Relaxed structures from a DFT study of the aqueous equilibrium [Ni(C2O4)(H2O)4] + C2O4²⁻ ⇌ [Ni(C2O4)2(H2O)2]²⁻ + 2 H2O; ligand, in any protonation state: oxalate

They can include metastable forms and fragments. Learned potentials proposed many of the starting structures.

A dissolved species (4 C, 4 H, 1 Ni and 10 O atoms, charge -2, triplet), relaxed in B3LYP-D4 in a continuum of water:
19
pbc="F F F"
Ni 0.033 -0.087 0.003
O -1.782 0.648 0.613
C -2.561 -0.232 1.107
O -3.705 -0.024 1.54
C -1.981 -1.694 1.155
O -0.799 -1.827 0.696
O -2.683 -2.605 1.621
O 0.861 1.658 -0.686
C 2.043 1.527 -1.147
O 2.741 2.439 -1.616
C 2.626 0.066 -1.098
O 1.847 -0.815 -0.609
O 3.773 -0.138 -1.525
O -0.769 -0.503 -1.945
O 0.861 0.272 1.951
H 0.174 0.57 2.568
H -1.734 -0.395 -1.951
H -0.444 0.139 -2.597
H 1.5 1.002 1.918

A dissolved species (4 C, 6 H, 1 Ni and 11 O atoms, charge -2, triplet), relaxed in B3LYP-D4 in a continuum of water:
22
pbc="F F F"
Ni 0.097 -0.436 0.044
O 0.065 -1.147 -1.879
C 1.046 -1.91 -2.164
O 1.246 -2.451 -3.261
C 2.066 -2.161 -0.993
O 1.795 -1.568 0.104
O 3.043 -2.897 -1.192
O -0.33 2.658 1.253
C -1.394 2.868 0.586
O -1.79 3.98 0.189
C -2.279 1.627 0.227
O -1.7 0.546 -0.108
O -3.515 1.779 0.269
O -1.042 -2.114 0.716
O 1.215 1.267 -0.57
O 0.218 0.208 2.041
H -0.96 -2.864 0.105
H -1.984 -1.874 0.69
H 0.913 1.982 0.032
H 2.162 1.152 -0.39
H 1.122 0.178 2.391
H 0.006 1.178 1.909

A dissolved species (4 C, 2 H, 1 Ni and 9 O atoms, charge -2, triplet), relaxed in B3LYP-D4 in a continuum of water:
16
pbc="F F F"
Ni 0.05 -0.17 -0.05
O -0.548 -0.466 -1.956
C -1.781 -0.784 -2.072
O -2.375 -0.994 -3.136
C -2.563 -0.911 -0.714
O -1.864 -0.686 0.333
O -3.762 -1.212 -0.73
O 0.713 -0.317 1.852
C 1.986 -0.248 1.965
O 2.618 -0.284 3.027
C 2.765 -0.112 0.607
O 2.029 -0.089 -0.438
O 4 -0.04 0.621
O -0.248 1.884 -0.045
H -1.189 2.118 0.014
H 0.168 2.311 0.722

A dissolved species (4 C, 4 H, 1 Ni and 10 O atoms, charge -2, triplet), relaxed in B3LYP-D4 in a continuum of water:
19
pbc="F F F"
Ni 0.039 -0.083 -0.001
O -1.77 0.682 0.588
C -2.568 -0.184 1.075
O -3.708 0.046 1.51
C -2.021 -1.659 1.111
O -0.838 -1.812 0.664
O -2.748 -2.559 1.558
O 0.915 1.652 -0.652
C 2.095 1.499 -1.112
O 2.814 2.4 -1.57
C 2.645 0.026 -1.078
O 1.844 -0.845 -0.605
O 3.79 -0.198 -1.5
O -0.743 -0.46 -1.965
O 0.85 0.232 1.961
H 0.143 0.363 2.614
H -1.706 -0.342 -1.981
H -0.402 0.187 -2.604
H 1.367 1.054 1.986

A dissolved species (4 C, 4 H, 1 Ni and 10 O atoms, charge -2, triplet), relaxed in B3LYP-D4 in a continuum of water:
19
pbc="F F F"
Ni 0.022 0.175 0.079
O -2.01 0.281 -0.071
C -2.623 -0.755 0.353
O -3.853 -0.913 0.356
C -1.703 -1.902 0.913
O -0.452 -1.666 0.875
O -2.233 -2.938 1.346
O 2.052 -1.316 -3.085
C 1.595 -0.848 -2.03
O 0.365 -0.621 -1.789
C 2.589 -0.49 -0.865
O 2.05 -0.016 0.189
O 3.804 -0.681 -1.029
O -0.061 1.025 2.042
O 0.239 2.143 -0.738
H -0.583 2.655 -0.677
H 0.72 1.563 2.25
H 0.899 2.673 -0.262
H -0.815 1.63 2.143

A dissolved species (4 C, 2 H, 1 Ni and 9 O atoms, charge -2, triplet), relaxed in B3LYP-D4 in a continuum of water:
16
pbc="F F F"
Ni 0.461 0.064 -0.214
O 1.246 -0.568 1.536
C 0.478 -0.363 2.537
O 0.727 -0.666 3.71
C -0.888 0.339 2.2
O -1.073 0.609 0.964
O -1.684 0.587 3.115
O -0.138 0.569 -2.065
C -0.659 -0.395 -2.727
O -1.135 -0.312 -3.865
C -0.662 -1.781 -1.987
O -0.158 -1.767 -0.812
O -1.129 -2.773 -2.56
O 1.607 1.797 -0.092
H 1.776 2.097 0.816
H 1.232 2.563 -0.556

A dissolved species (4 C, 4 H, 1 Ni and 10 O atoms, charge -2, triplet), relaxed in B3LYP-D4 in a continuum of water:
19
pbc="F F F"
Ni 0.142 0.072 -0.119
O 1.555 -0.746 1.105
C 1.354 -0.539 2.347
O 2.08 -0.937 3.271
C 0.066 0.297 2.693
O -0.631 0.667 1.694
O -0.188 0.54 3.884
O -1.35 0.842 -1.278
C -2.296 0.023 -1.525
O -3.305 0.27 -2.203
C -2.128 -1.412 -0.901
O -1.071 -1.588 -0.212
O -3.008 -2.262 -1.108
O 1.252 1.903 -0.219
O 1.176 -0.605 -1.869
H 0.818 2.548 -0.801
H 1.345 0.107 -2.506
H 2.053 -0.961 -1.654
H 2.137 1.781 -0.599

A dissolved species (4 C, 2 H, 1 Ni and 9 O atoms, charge -2, triplet), relaxed in B3LYP-D4 in a continuum of water:
16
pbc="F F F"
Ni 0.391 0.105 -0.164
O 1.13 -0.593 1.58
C 0.346 -0.408 2.572
O 0.573 -0.741 3.742
C -1.01 0.31 2.227
O -1.162 0.628 0.998
O -1.829 0.523 3.13
O -0.151 0.677 -2.012
C -0.656 -0.26 -2.723
O -1.083 -0.137 -3.877
C -0.708 -1.667 -2.025
O -0.24 -1.697 -0.835
O -1.176 -2.633 -2.641
O 1.488 1.865 0.085
H 1.836 2.257 -0.733
H 2.252 1.771 0.678

A dissolved species (4 C, 4 H, 1 Ni and 10 O atoms, charge -2, triplet), relaxed in B3LYP-D4 in a continuum of water:
19
pbc="F F F"
Ni 0.324 -0.438 0.159
O 2.007 -1.139 -0.699
C 1.848 -2.225 -1.356
O 2.729 -2.821 -1.986
C 0.391 -2.811 -1.321
O -0.449 -2.127 -0.639
O 0.143 -3.86 -1.927
O -0.506 2.768 1.883
C -1.372 2.177 1.183
O -1.808 2.55 0.061
C -1.899 0.835 1.728
O -1.269 -0.218 1.365
O -2.889 0.84 2.48
O 1.447 0.91 1.258
O -0.234 0.813 -1.388
H 0.921 1.671 1.599
H 2.19 1.291 0.764
H -0.897 1.475 -1.073
H -0.675 0.309 -2.091

A dissolved species (4 C, 1 Ni and 8 O atoms, charge -2, triplet), relaxed in B3LYP-D4 in a continuum of water:
13
pbc="F F F"
Ni -0.279 0.316 0.502
O -0.824 1.816 -3.12
C -0.846 1.339 -1.985
O 0.184 1.116 -1.249
C -2.219 0.956 -1.325
O -2.126 0.46 -0.143
O -3.269 1.143 -1.941
O 0.231 -1.598 0.498
C 1.281 -1.838 1.199
O 1.808 -2.942 1.342
C 1.895 -0.582 1.912
O 1.271 0.521 1.689
O 2.894 -0.706 2.621

A dissolved species (4 C, 4 H, 1 Ni and 10 O atoms, charge -2, triplet), relaxed in B3LYP-D4 in a continuum of water:
19
pbc="F F F"
Ni -0.015 0.351 -0.454
O -0.525 2.29 -0.192
C 0.392 3.116 -0.526
O 0.324 4.347 -0.428
C 1.694 2.461 -1.112
O 1.664 1.184 -1.192
O 2.638 3.181 -1.454
O -0.845 -2.098 2.163
C -1.286 -2.302 1
O -0.912 -3.208 0.208
C -2.34 -1.31 0.469
O -1.899 -0.252 -0.101
O -3.543 -1.582 0.617
O 0.741 0.028 1.439
O 0.476 -1.435 -1.383
H 1.68 -0.218 1.429
H 0.269 -0.72 1.881
H 1.431 -1.612 -1.401
H 0.057 -2.224 -0.964

A dissolved species (4 C, 4 H, 1 Ni and 10 O atoms, charge -2, triplet), relaxed in B3LYP-D4 in a continuum of water:
19
pbc="F F F"
Ni 0.615 0.109 0.166
O 0.797 0.089 2.173
C 0.947 1.25 2.691
O 1.054 1.492 3.898
C 1.002 2.434 1.659
O 0.899 2.086 0.431
O 1.143 3.591 2.069
O -1.276 -2.628 -1.409
C -1.515 -1.443 -1.763
O -1.217 -0.921 -2.87
C -2.176 -0.524 -0.717
O -1.395 0.12 0.068
O -3.417 -0.452 -0.686
O 1.043 0.288 -1.858
O 0.929 -1.94 0.083
H 0.303 -0.058 -2.414
H 1.138 1.222 -2.104
H 0.935 -2.321 0.976
H 0.191 -2.394 -0.393

A dissolved species (4 C, 2 H, 1 Ni and 9 O atoms, charge -2, triplet), relaxed in B3LYP-D4 in a continuum of water:
16
pbc="F F F"
Ni 0.058 0.224 -0.114
O 1.212 4.018 -0.449
C 0.68 2.905 -0.402
O 1.272 1.807 -0.109
C -0.852 2.765 -0.725
O -1.31 1.569 -0.657
O -1.507 3.768 -1.02
O -0.805 -1.643 -0.547
C 0.33 -2.184 -0.392
O 1.327 -1.459 -0.105
C 0.496 -3.729 -0.552
O -0.563 -4.384 -0.685
O 1.672 -4.16 -0.53
O -0.327 0.169 1.903
H -0.85 -0.605 2.174
H -0.834 0.94 2.209

A dissolved species (4 C, 6 H, 1 Ni and 11 O atoms, charge -2, triplet), relaxed in B3LYP-D4 in a continuum of water:
22
pbc="F F F"
Ni 0.005 0.097 -0.516
O -1.202 1.625 -0.932
C -1.325 2.832 -0.524
O -2.099 3.66 -1.034
C -0.464 3.298 0.682
O -1.076 3.762 1.667
O 0.795 3.195 0.569
O 1.132 -1.588 -0.692
C 0.963 -2.516 0.172
O 1.168 -2.401 1.398
C 0.343 -3.823 -0.367
O -0.837 -3.681 -0.811
O 1.004 -4.88 -0.313
O -1.654 -1.144 -0.554
O 1.621 1.271 -0.945
O 0.154 0.129 1.535
H 0.638 -0.707 1.754
H 2.452 0.909 -0.599
H -2.322 -0.892 -1.211
H 0.714 0.859 1.847
H -1.429 -2.109 -0.717
H 1.42 2.104 -0.408

A dissolved species (4 C, 4 H, 1 Ni and 10 O atoms, charge -2, triplet), relaxed in B3LYP-D4 in a continuum of water:
19
pbc="F F F"
Ni 0.412 0.072 -0.485
O -1.341 1.016 -0.755
C -1.62 1.962 0.066
O -1.012 3.047 0.139
C -2.718 1.645 1.102
O -3.778 2.302 1.086
O -2.405 0.72 1.913
O -0.015 -1.819 -1.311
C 1.214 -2.112 -1.194
O 2.015 -1.241 -0.732
C 1.728 -3.501 -1.595
O 1.588 -4.403 -0.734
O 2.234 -3.59 -2.739
O 1.39 1.85 -0.292
O -0.048 -0.383 1.444
H -0.943 0.021 1.688
H 2.018 1.916 0.446
H 0.59 -0.038 2.088
H 0.692 2.535 -0.137

A dissolved species (4 C, 4 H, 1 Ni and 10 O atoms, charge -2, triplet), relaxed in B3LYP-D4 in a continuum of water:
19
pbc="F F F"
Ni -0.224 0.11 -0.177
O 1.473 0.94 -0.961
C 2.4 0.099 -1.205
O 3.512 0.37 -1.686
C 2.065 -1.398 -0.855
O 2.925 -2.269 -1.059
O 0.902 -1.6 -0.375
O -1.832 -0.782 0.723
C -1.794 -0.77 1.997
O -2.654 -1.254 2.75
C -0.533 -0.073 2.628
O -0.43 -0.023 3.864
O 0.304 0.4 1.792
O -1.046 -0.241 -2.12
O -1.251 1.979 -0.235
H -1.645 2.202 0.624
H -0.552 -0.939 -2.579
H -0.643 2.711 -0.427
H -0.976 0.536 -2.699

A dissolved species (4 C, 6 H, 1 Ni and 11 O atoms, charge -2, triplet), relaxed in B3LYP-D4 in a continuum of water:
22
pbc="F F F"
Ni -0.371 0.246 0.324
O -0.113 -1.718 -0.322
C 1.055 -2.224 -0.277
O 1.71 -2.438 0.769
C 1.735 -2.475 -1.638
O 1.97 -3.649 -1.995
O 2.013 -1.416 -2.277
O -1.731 0.693 -1.137
C -2.145 1.897 -1.098
O -2.956 2.409 -1.885
C -1.554 2.778 0.064
O -0.722 2.185 0.83
O -1.917 3.958 0.172
O 0.968 -0.09 1.923
O 1.209 0.798 -0.981
O -1.95 -0.399 1.599
H 1.542 0.008 -1.502
H 1.342 -0.987 1.733
H -1.832 -1.327 1.86
H 1.727 0.514 1.911
H -1.965 0.097 2.434
H 1.983 1.139 -0.507

A dissolved species (4 C, 4 H, 1 Ni and 10 O atoms, charge -2, triplet), relaxed in B3LYP-D4 in a continuum of water:
19
pbc="F F F"
Ni 0.074 0.22 0.155
O -1.96 0.376 -0.003
C -2.599 -0.639 0.43
O -3.832 -0.773 0.421
C -1.709 -1.795 1.02
O -0.453 -1.59 0.985
O -2.265 -2.809 1.47
O 2.007 -1.369 -3.026
C 1.585 -0.874 -1.969
O 0.371 -0.581 -1.719
C 2.605 -0.566 -0.812
O 2.098 -0.061 0.243
O 3.807 -0.821 -0.986
O 0.047 1.093 2.104
O 0.369 2.192 -0.611
H 0.789 2.168 -1.486
H 0.402 1.996 2.101
H -0.476 2.649 -0.753
H -0.861 1.184 2.437

A dissolved species (4 C, 1 Ni and 8 O atoms, charge -2, singlet), relaxed in B3LYP-D4 in a continuum of water:
13
pbc="F F F"
Ni 0.003 -0.003 -0.002
O 1.77 -0.295 3.43
C 1.076 -0.349 2.419
O 1.263 0.342 1.345
C -0.154 -1.299 2.328
O -0.768 -1.227 1.195
O -0.471 -2.028 3.264
O -1.258 -0.348 -1.348
C -1.076 0.349 -2.419
O -1.773 0.299 -3.429
C 0.152 1.301 -2.327
O 0.77 1.223 -1.197
O 0.464 2.035 -3.26

A dissolved species (4 C, 1 Ni and 8 O atoms, charge -2, singlet), relaxed in B3LYP-D4 in a continuum of water:
13
pbc="F F F"
Ni -0.011 -0.188 0.149
O 1.201 -1.186 1.15
C 0.656 -2.168 1.791
O 1.251 -2.962 2.51
C -0.881 -2.262 1.565
O -1.332 -1.341 0.775
O -1.558 -3.132 2.098
O 1.283 3.355 -2.331
C 0.146 2.861 -2.171
O -0.946 3.218 -2.662
C 0.082 1.628 -1.231
O -1.009 1.024 -0.98
O 1.118 1.155 -0.663

A dissolved species (4 C, 4 H, 1 Ni and 10 O atoms, charge -2, singlet), relaxed in B3LYP-D4 in a continuum of water:
19
pbc="F F F"
Ni -0.397 -0.843 -0.22
O -2.117 -0.286 0.258
C -2.666 0.88 0.314
O -3.826 1.047 0.706
C -1.858 2.13 -0.137
O -1.813 3.088 0.657
O -1.346 2.095 -1.298
O 1.225 -1.608 -0.749
C 2.448 -1.347 -0.431
O 3.404 -1.951 -0.929
C 2.746 -0.245 0.623
O 3.566 0.634 0.301
O 2.164 -0.351 1.747
O -0.671 -0.24 -1.998
O -0.117 -1.434 1.562
H 0.815 -1.063 1.785
H 0.166 -0.222 -2.491
H -0.75 -1.017 2.17
H -0.975 0.733 -1.87

A dissolved species with 12 outer waters (4 C, 28 H, 1 Ni and 22 O atoms, charge -2, triplet), relaxed in B3LYP-D4 in a continuum of water:
55
pbc="F F F"
Ni 0.929 0.405 -0.72
O 2.282 -0.734 0.31
C 2.116 -0.689 1.563
O 2.983 -0.997 2.408
C 0.711 -0.193 2.039
O 0.008 0.365 1.14
O 0.377 -0.379 3.223
O -0.584 1.465 -1.652
C -1.61 0.77 -1.967
O -2.666 1.226 -2.42
C -1.441 -0.774 -1.753
O -0.304 -1.143 -1.331
O -2.404 -1.524 -2
O 1.977 2.133 -0.112
O 2.163 0.257 -2.421
H 1.536 2.937 -0.472
H 1.865 0.926 -3.083
H 3.052 0.554 -2.121
H 2.887 2.09 -0.482
O 5.323 -0.204 1.033
H 5.843 0.321 1.66
H 4.558 -0.539 1.556
O -2.772 0.158 1.25
H -1.806 0.25 1.102
H -2.816 0.098 2.226
O -5.173 0.615 -3.413
H -5.303 1.295 -4.092
H -4.285 0.806 -3.033
O -4.156 -1.895 -4.18
H -3.485 -1.834 -3.471
H -4.647 -1.053 -4.065
O -2.185 -0.015 4.046
H -2.245 0.851 4.477
H -1.239 -0.092 3.748
O 4.397 1.28 -1.102
H 4.762 0.753 -0.346
H 5.149 1.754 -1.486
O 0.914 2.133 -3.991
H 1.316 3.014 -3.953
H 0.258 2.128 -3.266
O 3.07 -0.451 5.115
H 2.975 -0.641 4.152
H 4.014 -0.575 5.294
O -2.795 -2.087 5.777
H -2.022 -2.199 6.35
H -2.554 -1.341 5.178
O -2.648 -3.976 -0.763
H -2.485 -4.676 -1.413
H -2.544 -3.133 -1.267
O -0.309 -3.183 0.633
H -1.115 -3.613 0.276
H -0.184 -2.44 0.008
O 0.204 4.03 -1.026
H 0.396 4.531 -1.833
H -0.284 3.233 -1.331

A dissolved species with 12 outer waters (4 C, 28 H, 1 Ni and 22 O atoms, charge -2, triplet), relaxed in B3LYP-D4 in a continuum of water:
55
pbc="F F F"
Ni -0.19 0.407 -0.059
O 1.395 -0.561 0.821
C 1.413 -0.529 2.095
O 2.294 -1.016 2.82
C 0.2 0.211 2.75
O -0.615 0.747 1.949
O 0.115 0.235 3.997
O -1.938 1.256 -0.731
C -2.868 0.424 -0.984
O -3.933 0.679 -1.567
C -2.6 -1.045 -0.504
O -1.43 -1.258 -0.041
O -3.499 -1.892 -0.596
O 0.89 2.211 -0.139
O 0.303 -0.027 -2.041
H 0.442 2.862 -0.702
H 0.5 0.774 -2.588
H 1.021 -0.681 -2.213
H 1.793 2.093 -0.546
O -6.152 -1.74 -1.334
H -5.195 -1.697 -1.102
H -6.348 -0.863 -1.696
O 1.461 -1.072 6.006
H 1.054 -0.636 5.221
H 2.254 -1.504 5.656
O 3.361 1.862 -1.177
H 3.332 1.903 -2.146
H 3.606 0.927 -0.969
O -4.117 2.793 -3.342
H -4.167 2.374 -4.214
H -4.079 2.042 -2.702
O -2.09 1.458 5.107
H -1.301 1.021 4.704
H -2.001 1.294 6.057
O 2.208 -1.972 -2.404
H 2.607 -2.125 -3.273
H 2.931 -1.649 -1.812
O -1.558 3.414 -2.369
H -1.695 2.699 -1.704
H -2.392 3.369 -2.887
O -1.044 -2.808 2.269
H -0.115 -3.08 2.224
H -1.181 -2.283 1.452
O 4.759 -1.816 1.847
H 5.407 -1.296 2.345
H 3.881 -1.548 2.216
O 3.703 -0.771 -0.508
H 4.323 -1.133 0.163
H 2.847 -0.727 -0.004
O 0.596 2.231 -3.542
H 1.373 2.753 -3.293
H -0.178 2.731 -3.174
O 0.152 -3.406 -1.069
H -0.406 -2.685 -0.717
H 0.872 -2.949 -1.55
